Relaxed point defects in CaRh2Si2 (I4/mmm)

Each is one defect in a periodic cell, named by the atoms that it adds and removes. Nearby atoms may have rearranged, and its site needn't be the most stable one. Unless it was free, the lattice is the bulk crystal's, which may come from another functional.

One Ca vacancy (Ca11Rh24Si24), relaxed in r2SCAN:
59
Lattice="0 0 10.0127 -2.0359 -10.1797 -5.0064 4.0719 -28.5031 0" pbc="T T T"
Si -0.004 -20.36 -3.722
Rh 2.037 -36.652 -2.493
Rh 2.036 -32.57 -2.495
Rh 2.042 -28.504 -2.513
Rh -0.003 -22.395 -2.494
Rh -0.005 -18.324 -2.495
Rh 0 -14.248 -2.512
Si 2.035 -34.615 -1.284
Si 2.06 -30.515 -1.268
Si 2.059 -26.49 -1.272
Si 2.04 -22.392 -1.277
Ca -0.008 -20.357 0
Ca -0.004 -16.292 0
Ca 0.008 -12.224 0
Ca 0.009 -8.135 0
Ca -0.002 -4.063 0
Si 2.035 -34.615 1.284
Si 2.06 -30.515 1.268
Si 2.059 -26.49 1.272
Si 2.04 -22.392 1.277
Si 2.04 -18.323 1.284
Si 2.036 -14.252 1.286
Rh 2.037 -36.652 2.493
Rh 2.036 -32.57 2.495
Rh 2.042 -28.504 2.513
Rh 2.036 -24.435 2.494
Rh -0.003 -22.395 2.494
Rh 2.041 -20.359 2.511
Rh -0.005 -18.324 2.495
Rh 2.039 -16.288 2.512
Rh 0 -14.248 2.512
Rh -0.006 -10.179 2.493
Rh 0 -6.112 2.511
Rh -0.001 -2.03 2.513
Si -0.004 -20.36 3.722
Si -0.004 -16.291 3.729
Si -0.023 -12.192 3.734
Si -0.024 -8.168 3.738
Si 0 -4.068 3.722
Si 0 0 3.73
Ca 2.038 -34.619 5.006
Ca 2.027 -30.548 5.006
Ca 2.028 -26.459 5.006
Ca 2.04 -22.391 5.006
Ca 2.044 -18.325 5.006
Ca 2.036 -14.252 5.006
Si -0.004 -16.291 6.284
Si -0.023 -12.192 6.278
Si -0.024 -8.168 6.275
Si 0 -4.068 6.291
Si 0 0 6.282
Rh 2.036 -24.435 7.518
Rh 2.041 -20.359 7.501
Rh 2.039 -16.288 7.501
Rh -0.006 -10.179 7.519
Rh 0 -6.112 7.501
Rh -0.001 -2.03 7.5
Si 2.04 -18.323 8.728
Si 2.036 -14.252 8.726
